Relaxed surfaces of RbIn11Ta4Sc12Se36 (P-6m2)

Miller indices refer to the conventional cell with roughly a = 11.5 Å, c = 15.8 Å. A slab's termination, or an adsorbate's site, needn't be the most stable one. Unless it was free, the lattice is the bulk crystal's, which may come from another functional.

A (0001) slab (22 In, 2 Rb, 24 Sc, 72 Se and 8 Ta atoms), relaxed in r2SCAN+rVV10:
128
Lattice="11.4524 0 0 0 19.8362 0 0 0 31.4574" pbc="T T F"
Rb 0 0.006 7.905
Se 5.726 7.609 10.331
Se 3.727 11.075 10.323
Se 7.726 11.075 10.323
Se 1.969 1.135 10.376
Se 9.483 1.135 10.376
Se 5.726 1.168 10.393
Se 3.881 4.366 10.391
Se 7.572 4.366 10.391
Se 0 4.48 10.384
Se 1.85 7.681 10.374
Se 9.602 7.681 10.374
Se 0 11.103 10.386
Se 1.845 14.295 10.389
Se 9.608 14.295 10.389
Se 5.726 14.395 10.372
Se 0 17.564 10.373
Se 3.88 17.594 10.386
Se 7.572 17.594 10.386
In 5.726 9.921 11.609
Ta 5.726 3.303 11.685
Ta 0 6.64 11.709
Ta 0 13.228 11.683
Ta 5.726 16.502 11.734
In 0 -0.001 11.842
Sc 1.904 3.304 11.896
Sc 9.548 3.304 11.896
Sc 3.843 6.629 11.879
Sc 7.61 6.629 11.879
Sc 1.936 9.94 11.872
Sc 9.516 9.94 11.872
Sc 3.817 13.192 11.877
Sc 7.635 13.192 11.877
Sc 1.905 16.534 11.896
Sc 9.548 16.534 11.896
Sc 3.813 19.83 11.9
Sc 7.639 19.83 11.9
Se 3.935 2.27 13.424
Se 7.518 2.27 13.424
Se 5.726 5.368 13.428
Se 1.815 5.568 13.38
Se 9.637 5.568 13.38
Se 0 8.711 13.373
Se 1.788 12.193 13.425
Se 9.664 12.193 13.425
Se 0 15.294 13.427
Se 3.915 15.478 13.385
Se 7.537 15.478 13.385
Se 5.726 18.62 13.39
Se 0 2.245 13.544
Se 3.803 8.81 13.517
Se 7.65 8.81 13.517
Se 5.726 12.133 13.517
Se 1.943 18.712 13.544
Se 9.509 18.712 13.544
In 5.726 0.993 15.679
In 3.725 4.459 15.718
In 7.727 4.459 15.718
In 5.726 7.626 15.699
In 1.899 7.709 15.65
In 9.553 7.709 15.65
In 3.74 11.065 15.672
In 7.713 11.065 15.672
In 5.726 14.338 15.689
In 2.001 14.377 15.739
In 9.451 14.377 15.739
In 1.987 1.147 15.786
In 9.466 1.147 15.786
In 0 4.42 15.768
In 0 10.911 15.778
In 0 17.545 15.758
In 3.827 17.627 15.807
In 7.625 17.627 15.807
Se 0 2.215 17.941
Se 3.783 8.794 17.914
Se 7.669 8.794 17.914
Se 5.726 12.163 17.913
Se 1.924 18.728 17.94
Se 9.529 18.728 17.94
Se 3.938 2.275 18.032
Se 7.515 2.275 18.032
Se 5.726 5.376 18.03
Se 1.792 12.188 18.033
Se 9.661 12.188 18.033
Se 0 15.286 18.029
Se 1.811 5.56 18.072
Se 9.641 5.56 18.072
Se 0 8.702 18.067
Se 3.911 15.486 18.078
Se 7.541 15.486 18.078
Se 5.726 18.629 18.084
Sc 3.79 0.021 19.585
Sc 7.662 0.021 19.585
Sc 1.909 3.274 19.58
Sc 9.544 3.274 19.58
Sc 3.821 6.616 19.561
Sc 7.631 6.616 19.561
Sc 1.913 9.912 19.557
In 5.726 9.917 19.615
Sc 9.539 9.912 19.557
Sc 3.822 13.222 19.562
Sc 7.63 13.222 19.562
Sc 1.883 16.547 19.578
Sc 9.569 16.547 19.578
Ta 0 6.584 19.724
Ta 5.726 16.558 19.748
In 0 0.003 19.848
Ta 5.726 3.309 19.775
Ta 0 13.221 19.772
Se 1.999 1.157 21.134
Se 5.726 1.185 21.072
Se 9.453 1.157 21.134
Se 3.881 4.377 21.068
Se 7.571 4.377 21.068
Se 0 4.477 21.085
Se 5.726 7.646 21.084
Se 1.846 7.676 21.071
Se 9.606 7.676 21.071
Se 0 11.086 21.065
Se 3.757 11.053 21.081
Se 7.695 11.053 21.081
Se 1.845 14.284 21.067
Se 9.607 14.284 21.067
Se 5.726 14.398 21.073
Se 0 17.527 21.126
Se 3.876 17.599 21.083
Se 7.577 17.599 21.083
Rb 5.726 9.924 23.553

A (10-10) slab (22 In, 2 Rb, 24 Sc, 72 Se and 8 Ta atoms), relaxed in r2SCAN+rVV10 with the first 76 atoms held:
128
Lattice="11.4524 0 0 0 15.5574 0 0 0 35.8082" pbc="T T F"
Sc 3.814 3.841 12.331
Sc 7.638 3.841 12.331
Ta 0 4.068 12.325
Ta 0 11.49 12.325
Sc 3.814 11.716 12.331
Sc 7.638 11.716 12.331
Se 5.726 2.182 13.383
Se 1.784 2.31 13.355
Se 9.669 2.31 13.355
Se 1.784 13.248 13.355
Se 9.669 13.248 13.355
Se 5.726 13.375 13.383
In 3.726 0 14.476
In 7.726 0 14.476
Se 3.749 5.34 14.489
Se 7.704 5.34 14.489
Se 0 5.357 14.457
Se 0 10.201 14.457
Se 3.749 10.218 14.489
Se 7.704 10.218 14.489
In 0 0 14.636
Sc 1.912 3.841 15.625
Sc 9.54 3.841 15.625
In 5.726 3.911 15.631
Rb 5.726 7.779 15.631
In 5.726 11.647 15.631
Sc 1.912 11.716 15.625
Sc 9.54 11.716 15.625
Se 3.779 2.182 16.755
Se 7.673 2.182 16.755
Se 0 2.357 16.849
Se 0 13.2 16.849
Se 3.779 13.375 16.755
Se 7.673 13.375 16.755
In 1.878 0 17.853
In 5.726 0 17.94
In 9.574 0 17.853
Se 5.726 5.34 17.914
Se 1.851 5.366 17.868
Se 9.601 5.366 17.868
Se 1.851 10.191 17.868
Se 5.726 10.218 17.914
Se 9.601 10.191 17.868
Sc 3.824 3.841 18.937
Sc 7.628 3.841 18.937
Ta 0 4.041 18.937
Ta 0 11.516 18.937
Sc 3.824 11.716 18.937
Sc 7.628 11.716 18.937
Se 1.808 2.357 19.981
Se 9.644 2.357 19.981
Se 1.808 13.2 19.981
Se 9.644 13.2 19.981
Se 5.726 2.31 20.184
Se 5.726 13.248 20.184
In 0 0 21.106
In 3.725 0 21.088
In 7.727 0 21.088
Se 0 5.366 21.075
Se 0 10.191 21.075
Se 3.879 5.357 21.177
Se 7.573 5.357 21.177
Se 3.879 10.201 21.177
Se 7.573 10.201 21.177
Sc 1.912 3.841 22.249
Sc 9.541 3.841 22.249
Ta 5.726 4.068 22.243
Ta 5.726 11.49 22.243
Sc 1.912 11.716 22.249
Sc 9.541 11.716 22.249
Se 0 2.182 23.301
Se 3.943 2.31 23.273
Se 7.51 2.31 23.273
Se 3.943 13.248 23.273
Se 7.51 13.248 23.273
Se 0 13.375 23.301
Se 0 4.651 7.582
Se 0 10.907 7.582
Se 3.932 5.143 7.925
Se 7.52 5.143 7.925
Se 3.932 10.415 7.925
Se 7.52 10.415 7.925
Sc 1.88 3.968 9.103
Sc 9.572 3.968 9.103
Sc 1.88 11.589 9.103
Sc 9.572 11.589 9.103
Ta 5.726 4.217 9.243
Ta 5.726 11.341 9.243
Se 3.934 2.345 10.015
Se 7.519 2.345 10.015
Se 3.934 13.213 10.015
Se 7.519 13.213 10.015
Se 0 2.334 10.324
Se 0 13.223 10.324
In 2.017 0 11.07
In 5.726 0 11.058
In 9.435 0 11.07
Se 1.848 5.424 11.317
Se 9.604 5.424 11.317
Se 5.726 5.512 11.309
Se 5.726 10.046 11.309
Se 1.848 10.134 11.317
Se 9.604 10.134 11.317
Rb 0 7.779 23.553
In 2.031 0 24.514
In 9.421 0 24.514
Se 5.726 5.22 24.498
Se 5.726 10.338 24.498
In 5.726 0 24.554
Se 1.952 5.196 24.656
Se 9.501 5.196 24.656
Se 1.952 10.361 24.656
Se 9.501 10.361 24.656
Sc 3.838 3.549 25.503
Sc 7.615 3.549 25.503
In 0 3.557 25.543
In 0 12.001 25.543
Sc 3.838 12.009 25.503
Sc 7.615 12.009 25.503
Se 1.962 2.088 26.783
Se 9.49 2.088 26.783
Se 5.726 2.173 26.776
Se 5.726 13.385 26.776
Se 1.962 13.469 26.783
Se 9.49 13.469 26.783
In 0 0 28.132
In 3.808 0 28.12
In 7.645 0 28.12

A (10-11) slab (22 In, 2 Rb, 24 Sc, 72 Se and 8 Ta atoms), relaxed in r2SCAN+rVV10 with the first 86 atoms held:
128
Lattice="11.4524 0 0 5.7262 18.45 0 0 0 35.9184" pbc="T T F"
Ta 11.452 6.134 12.337
Sc 3.814 6.322 12.464
Sc 7.638 6.322 12.464
Rb 5.726 1.228 13.13
Se 11.452 3.901 13.442
Se 3.749 3.898 13.478
Se 7.704 3.898 13.478
In 9.451 10.185 13.549
In 13.454 10.185 13.549
In 5.726 10.175 13.565
Se 7.578 16.44 13.719
Se 11.452 16.393 13.744
Se 15.327 16.44 13.719
Sc 9.55 14.58 13.801
Sc 13.355 14.58 13.801
Se 7.535 12.767 13.883
Se 15.37 12.767 13.883
Ta 5.726 14.749 13.908
Se 11.452 12.619 14.029
Se 9.669 7.063 14.15
Se 13.236 7.063 14.15
Se 5.726 7.155 14.243
In 5.726 4.489 15.209
Sc 1.912 4.551 15.242
Sc 9.54 4.551 15.242
Se 1.851 2.059 16.313
Se 9.601 2.059 16.313
In 3.726 8.407 16.338
In 7.726 8.407 16.338
Se 5.726 2.057 16.366
Se 5.726 14.717 16.423
In 11.452 8.322 16.472
Se 9.606 14.654 16.504
Se 13.299 14.654 16.504
Se 5.726 10.835 16.589
Se 9.669 10.958 16.634
Se 13.236 10.958 16.634
Sc 7.638 12.8 16.593
Sc 15.267 12.8 16.593
Ta 11.452 12.994 16.71
Se 11.452 5.145 17.071
Se 3.779 5.342 17.086
Se 7.673 5.342 17.086
Ta 11.452 2.602 17.927
Sc 3.824 2.771 18.034
Sc 7.628 2.771 18.034
Se 11.452 0.336 19.017
Se 3.879 0.288 19.108
Se 7.573 0.288 19.108
In 9.574 6.592 19.185
In 13.331 6.592 19.185
Se 7.704 12.903 19.219
Se 11.452 12.935 19.201
Se 15.201 12.903 19.219
In 5.726 6.545 19.259
Se 3.779 9.022 19.432
Se 7.673 9.022 19.432
Sc 9.54 11.029 19.372
Sc 13.365 11.029 19.372
In 5.726 11.084 19.414
Se 11.452 9.12 19.605
Se 1.808 3.461 19.712
Se 9.644 3.461 19.712
Se 5.726 3.392 19.909
Ta 5.726 0.802 20.7
Sc 1.912 0.99 20.827
Sc 9.541 0.99 20.827
Rb 5.726 14.346 21.493
Se 7.704 17.016 21.841
Se 11.452 17.019 21.805
Se 15.201 17.016 21.841
In 11.452 4.844 21.928
In 3.725 4.853 21.913
In 7.727 4.853 21.913
Se 5.726 11.062 22.107
Se 9.601 11.109 22.082
Se 13.304 11.109 22.082
Se 9.644 7.436 22.247
Se 13.261 7.436 22.247
Sc 3.824 9.249 22.164
Sc 7.628 9.249 22.164
Ta 11.452 9.417 22.272
Se 5.726 7.287 22.392
Se 3.943 1.731 22.513
Se 7.51 1.731 22.513
Se 11.452 1.824 22.606
Se 3.935 7.723 8.065
Se 7.518 7.723 8.065
Se 11.452 8.304 8.058
Ta 5.726 7.733 9.685
Sc 9.571 8.009 9.704
Sc 13.334 8.009 9.704
Se 5.726 5.507 10.681
Se 1.847 5.572 10.743
Se 9.605 5.572 10.743
Se 3.934 8.853 11.358
Se 7.518 8.853 11.358
Se 11.452 8.697 11.617
In 5.726 17.842 23.554
Sc 9.564 17.858 23.585
Sc 13.341 17.858 23.585
In 2.021 2.923 24.744
In 9.432 2.923 24.744
In 5.726 2.925 24.789
Se 11.452 5.472 24.786
Se 3.908 5.574 24.847
Se 7.545 5.574 24.847
Se 11.452 9.341 24.82
Se 3.886 9.259 24.92
Se 7.567 9.259 24.92
Sc 9.566 7.431 25.011
Sc 13.339 7.431 25.011
Ta 5.726 7.598 25.031
Se 7.674 18.31 25.427
Se 11.452 18.295 25.401
Se 15.23 18.31 25.427
Sc 3.82 5.327 27.413
Sc 7.633 5.327 27.413
In 11.452 5.331 27.45
Se 5.726 7.241 27.536
In 3.776 0.91 27.683
In 7.677 0.91 27.683
In 11.452 0.905 27.728
Se 1.942 3.398 27.726
Se 9.511 3.398 27.726
Se 9.508 7.158 27.687
Se 13.397 7.158 27.687
Se 5.726 3.481 27.759

A (0001) slab (11 In, 1 Rb, 12 Sc, 36 Se and 4 Ta atoms), relaxed in r2SCAN+rVV10 with the first 27 atoms held:
64
Lattice="11.4524 0 0 -5.7262 9.9181 0 0 0 29.0448" pbc="T T F"
Ta 5.726 3.306 11.661
Ta 0 6.612 11.687
In 0 0 11.818
Sc 3.814 0.006 11.887
Sc 7.638 0.006 11.887
Sc 1.912 3.3 11.887
Sc 9.541 3.3 11.887
Sc 3.824 6.612 11.887
Sc 7.628 6.612 11.887
Se 3.943 2.276 13.419
Se 7.51 2.276 13.419
Se 5.726 5.365 13.419
Se -1.808 5.568 13.372
Se 1.808 5.568 13.372
Se 0 8.7 13.372
Se 0 2.248 13.547
Se -3.779 8.794 13.547
Se 3.779 8.794 13.547
In 5.726 0.995 15.729
In 2 1.155 15.729
In 9.453 1.155 15.729
In 0 4.443 15.729
In 3.725 4.461 15.729
In 7.727 4.461 15.729
In 5.726 7.609 15.729
In -1.878 7.696 15.729
In 1.878 7.696 15.729
Rb 0 0 7.952
Se 1.973 1.139 10.356
Se 9.479 1.139 10.356
Se 5.726 1.17 10.369
Se 3.876 4.374 10.369
Se 7.576 4.374 10.369
Se 0 4.469 10.355
Se 5.726 7.639 10.356
Se -1.856 7.683 10.355
Se 1.856 7.683 10.355
Se 0 2.226 17.862
Se -3.799 8.805 17.862
Se 3.799 8.805 17.862
Se 3.945 2.278 17.973
Se 7.507 2.278 17.973
Se 5.726 5.363 17.973
Se -1.817 5.563 18.02
Se 1.817 5.563 18.02
Se 0 8.71 18.02
Sc 3.79 0.014 19.517
Sc 7.662 0.014 19.517
Sc 1.907 3.275 19.517
Sc 9.545 3.275 19.517
Sc 3.843 6.629 19.517
Sc 7.609 6.629 19.517
Ta 5.726 3.306 19.748
Ta 0 6.612 19.708
In 0 0 19.773
Se 5.726 1.171 21.012
Se 3.878 4.373 21.012
Se 7.575 4.373 21.012
Se 0 4.476 21.016
Se -1.85 7.68 21.016
Se 1.85 7.68 21.016
Se 1.996 1.153 21.058
Se 9.456 1.153 21.058
Se 5.726 7.613 21.058

A (21-30) slab (33 In, 3 Rb, 36 Sc, 108 Se and 12 Ta atoms), relaxed in r2SCAN+rVV10 with the first 69 atoms held:
192
Lattice="15.5574 0 0 0 30.3003 0 0 0 26.9468" pbc="T T F"
Se 2.31 20.153 11.499
Se 13.248 20.153 11.499
Se 5.357 7.959 11.712
Se 10.201 7.959 11.712
In 0 17.966 11.699
Se 5.357 18.083 11.833
Se 10.201 18.083 11.833
In 0 28.101 11.786
Se 5.366 28.071 11.792
Se 10.191 28.071 11.792
In 0 7.901 11.88
Sc 3.841 5.77 12.189
Sc 11.716 5.77 12.189
Sc 3.841 15.873 12.202
Sc 11.716 15.873 12.202
Ta 4.041 25.972 12.196
Ta 11.516 25.972 12.196
Se 2.182 3.636 12.646
Se 13.375 3.636 12.646
Se 2.182 13.722 12.571
Se 13.375 13.722 12.571
Se 2.357 23.921 12.591
Se 13.2 23.921 12.591
In 0 11.474 12.949
Se 5.34 11.491 12.969
Se 10.218 11.491 12.969
Se 5.357 21.573 13.042
Se 10.201 21.573 13.042
In 0 21.748 13.009
In 0 1.408 13.128
Se 5.34 1.417 13.104
Se 10.218 1.417 13.104
Sc 3.841 9.384 13.441
Sc 11.716 9.384 13.441
Ta 4.068 19.479 13.445
Ta 11.49 19.479 13.445
Sc 3.841 29.585 13.447
Sc 11.716 29.585 13.447
Se 2.31 17.456 13.835
Se 13.248 17.456 13.835
Se 2.357 27.339 13.774
Se 13.2 27.339 13.774
Se 2.357 7.176 13.971
Se 13.2 7.176 13.971
In 0 25.262 14.245
Se 5.366 25.272 14.216
Se 10.191 25.272 14.216
In 0 5.073 14.305
Se 5.366 5.093 14.329
Se 10.191 5.093 14.329
Se 5.34 15.228 14.263
Se 10.218 15.228 14.263
In 0 15.253 14.259
Sc 3.841 2.88 14.693
Sc 11.716 2.88 14.693
In 3.911 12.986 14.695
Rb 7.779 12.986 14.695
In 11.647 12.986 14.695
Sc 3.841 23.081 14.699
Sc 11.716 23.081 14.699
Se 2.31 20.827 15.002
Se 13.248 20.827 15.002
Se 2.182 10.778 15.12
Se 13.375 10.778 15.12
Se 2.31 0.674 15.248
Se 13.248 0.674 15.248
In 0 28.788 15.447
Se 5.357 18.781 15.46
Se 10.201 18.781 15.46
In 0 5.083 6.921
Se 2.136 14.395 7.201
Se 13.422 14.395 7.201
Se 3.434 27.576 7.44
Se 12.123 27.576 7.44
In 0 16.495 7.471
Se 4.907 17.362 7.634
Se 10.65 17.362 7.634
Se 4.71 7.39 7.838
Se 10.848 7.39 7.838
In 0 27.895 8.05
Se 1.891 3.342 8.201
Se 13.667 3.342 8.201
In 0 1.191 8.411
In 0 12.842 8.612
Ta 3.671 15.615 8.62
Ta 11.886 15.615 8.62
Sc 3.606 5.217 8.671
Sc 11.951 5.217 8.671
In 0 21.152 8.704
Sc 3.43 25.36 8.695
Sc 12.127 25.36 8.695
Se 4.873 0.657 8.919
Se 10.684 0.657 8.919
Se 1.997 23.224 8.861
Se 13.56 23.224 8.861
Se 4.793 10.768 9.001
Se 10.765 10.768 9.001
Se 5.101 21.049 9.054
Se 10.456 21.049 9.054
Sc 3.742 28.831 9.728
Sc 11.816 28.831 9.728
Ta 3.986 8.63 9.831
Ta 11.571 8.63 9.831
Sc 4.056 18.944 9.765
Sc 11.502 18.944 9.765
Se 2.239 16.867 10.075
Se 13.319 16.867 10.075
Se 2.154 6.736 10.155
Se 13.403 6.736 10.155
Se 5.089 14.387 10.17
Se 10.468 14.387 10.17
Se 5.237 4.348 10.393
Se 10.32 4.348 10.393
Se 5.285 24.681 10.402
Se 10.272 24.681 10.402
In 0 4.402 10.504
Se 2.152 26.655 10.472
Se 13.406 26.655 10.472
In 0 24.427 10.621
Rb 7.779 0.365 10.813
Sc 3.834 22.336 10.848
Sc 11.724 22.336 10.848
In 3.979 2.039 10.919
In 11.579 2.039 10.919
Sc 3.827 12.107 11.017
Sc 11.731 12.107 11.017
In 0 14.74 11.053
Se 2.227 9.995 11.249
Se 13.331 9.995 11.249
Se 2.123 30.296 11.388
Se 13.434 30.296 11.388
In 0 8.623 15.49
Se 5.307 8.566 15.626
Se 10.25 8.566 15.626
In 0 18.832 15.598
Se 5.304 28.85 15.786
Se 10.253 28.85 15.786
Ta 3.994 6.519 16.08
Ta 11.563 6.519 16.08
Sc 3.784 16.596 16.142
Sc 11.773 16.596 16.142
Sc 3.759 26.651 16.132
Sc 11.799 26.651 16.132
Se 2.058 14.457 16.253
Se 13.5 14.457 16.253
Se 2.042 24.522 16.255
Se 13.515 24.522 16.255
Se 2.276 4.284 16.393
Se 13.282 4.284 16.393
Se 5.443 22.208 16.645
Se 10.114 22.208 16.645
Se 5.412 1.888 16.703
Se 10.146 1.888 16.703
Se 5.361 12.036 16.801
Se 10.197 12.036 16.801
Rb 7.779 24.8 16.771
Sc 3.68 20.233 17.103
Sc 11.877 20.233 17.103
Ta 3.653 30.223 17.076
Ta 11.905 30.223 17.076
Sc 3.569 10.1 17.197
Sc 11.988 10.1 17.197
In 0 12.058 17.366
In 0 1.969 17.521
Se 2.214 7.771 17.489
Se 13.344 7.771 17.489
In 0 21.69 17.464
Se 2.069 18.191 17.553
Se 13.488 18.191 17.553
Se 2.152 28.313 17.601
Se 13.406 28.313 17.601
Se 5.224 5.678 18.033
Se 10.334 5.678 18.033
Sc 3.982 3.41 18.098
Sc 11.576 3.41 18.098
Sc 3.73 13.565 18.077
Sc 11.827 13.565 18.077
In 3.839 23.625 18.154
In 11.719 23.625 18.154
In 0 6.016 18.297
Se 4.913 15.757 18.259
Se 10.644 15.757 18.259
In 0 25.647 18.259
Se 4.902 25.902 18.378
Se 10.655 25.902 18.378
In 0 16.331 18.541
Se 2.751 1.288 19.024
Se 12.807 1.288 19.024
Se 2.444 11.509 19.031
Se 13.113 11.509 19.031
Se 2.544 21.651 19.103
Se 13.013 21.651 19.103

A (10-10) slab (22 In, 2 Rb, 24 Sc, 72 Se and 8 Ta atoms), relaxed in r2SCAN+rVV10 with the first 71 atoms held:
128
Lattice="11.4524 0 0 0 15.5574 0 0 0 34.845" pbc="T T F"
Sc 1.912 3.841 12.419
Sc 9.54 3.841 12.419
In 5.726 3.911 12.424
Rb 5.726 7.779 12.424
In 5.726 11.647 12.424
Sc 1.912 11.716 12.419
Sc 9.54 11.716 12.419
Se 3.779 2.182 13.548
Se 7.673 2.182 13.548
Se 3.779 13.375 13.548
Se 7.673 13.375 13.548
Se 0 2.357 13.642
Se 0 13.2 13.642
In 1.878 0 14.646
In 9.574 0 14.646
In 5.726 0 14.734
Se 5.726 5.34 14.708
Se 1.851 5.366 14.662
Se 9.601 5.366 14.662
Se 1.851 10.191 14.662
Se 5.726 10.218 14.708
Se 9.601 10.191 14.662
Sc 3.824 3.841 15.73
Sc 7.628 3.841 15.73
Ta 0 4.041 15.73
Ta 0 11.516 15.73
Sc 3.824 11.716 15.73
Sc 7.628 11.716 15.73
Se 1.808 2.357 16.774
Se 9.644 2.357 16.774
Se 1.808 13.2 16.774
Se 9.644 13.2 16.774
Se 5.726 2.31 16.977
Se 5.726 13.248 16.977
In 0 0 17.899
In 3.725 0 17.881
In 7.727 0 17.881
Se 0 5.366 17.868
Se 0 10.191 17.868
Se 3.879 5.357 17.97
Se 7.573 5.357 17.97
Se 3.879 10.201 17.97
Se 7.573 10.201 17.97
Sc 1.912 3.841 19.042
Sc 9.541 3.841 19.042
Ta 5.726 4.068 19.036
Ta 5.726 11.49 19.036
Sc 1.912 11.716 19.042
Sc 9.541 11.716 19.042
Se 0 2.182 20.094
Se 3.943 2.31 20.066
Se 7.51 2.31 20.066
Se 3.943 13.248 20.066
Se 7.51 13.248 20.066
Se 0 13.375 20.094
In 2 0 21.188
In 9.453 0 21.188
Se 1.977 5.34 21.201
Se 9.475 5.34 21.201
Se 5.726 5.357 21.169
Se 1.977 10.218 21.201
Se 5.726 10.201 21.169
Se 9.475 10.218 21.201
In 5.726 0 21.347
Sc 3.814 3.841 22.337
Sc 7.638 3.841 22.337
In 0 3.911 22.342
Rb 0 7.779 22.342
In 0 11.647 22.342
Sc 3.814 11.716 22.337
Sc 7.638 11.716 22.337
Se 5.726 4.507 7.603
Se 5.726 11.051 7.603
Se 1.787 4.612 7.727
Se 9.665 4.612 7.727
Se 1.787 10.946 7.727
Se 9.665 10.946 7.727
In 5.726 0 7.985
In 1.77 0 8.08
In 9.682 0 8.08
Sc 3.863 3.759 9.111
Sc 7.589 3.759 9.111
Sc 3.863 11.798 9.111
Sc 7.589 11.798 9.111
Ta 0 3.969 9.216
Ta 0 11.588 9.216
Se 5.726 1.98 10.153
Se 1.74 2.15 10.152
Se 9.713 2.15 10.152
Se 1.74 13.407 10.152
Se 9.713 13.407 10.152
Se 5.726 13.578 10.153
Se 3.763 5.283 11.22
Se 7.689 5.283 11.22
Se 0 5.404 11.189
Se 0 10.153 11.189
Se 3.763 10.274 11.22
Se 7.689 10.274 11.22
In 3.731 0 11.363
In 7.721 0 11.363
In 0 0 11.59
Se 1.973 2.098 23.343
Se 9.479 2.098 23.343
Se 1.973 13.459 23.343
Se 9.479 13.459 23.343
Se 5.726 2.09 23.498
Se 5.726 13.468 23.498
Se 3.922 5.223 24.62
Se 7.531 5.223 24.62
Se 3.922 10.335 24.62
Se 7.531 10.335 24.62
Se 0 5.266 24.725
Se 0 10.292 24.725
In 0 0 24.95
In 3.779 0 25.207
In 7.673 0 25.207
Ta 5.726 3.576 25.403
Ta 5.726 11.982 25.403
Sc 1.904 3.555 25.494
Sc 9.549 3.555 25.494
Sc 1.904 12.002 25.494
Sc 9.549 12.002 25.494
Se 0 2.127 26.68
Se 0 13.43 26.68
Se 3.968 2.496 26.848
Se 7.484 2.496 26.848
Se 3.968 13.062 26.848
Se 7.484 13.062 26.848
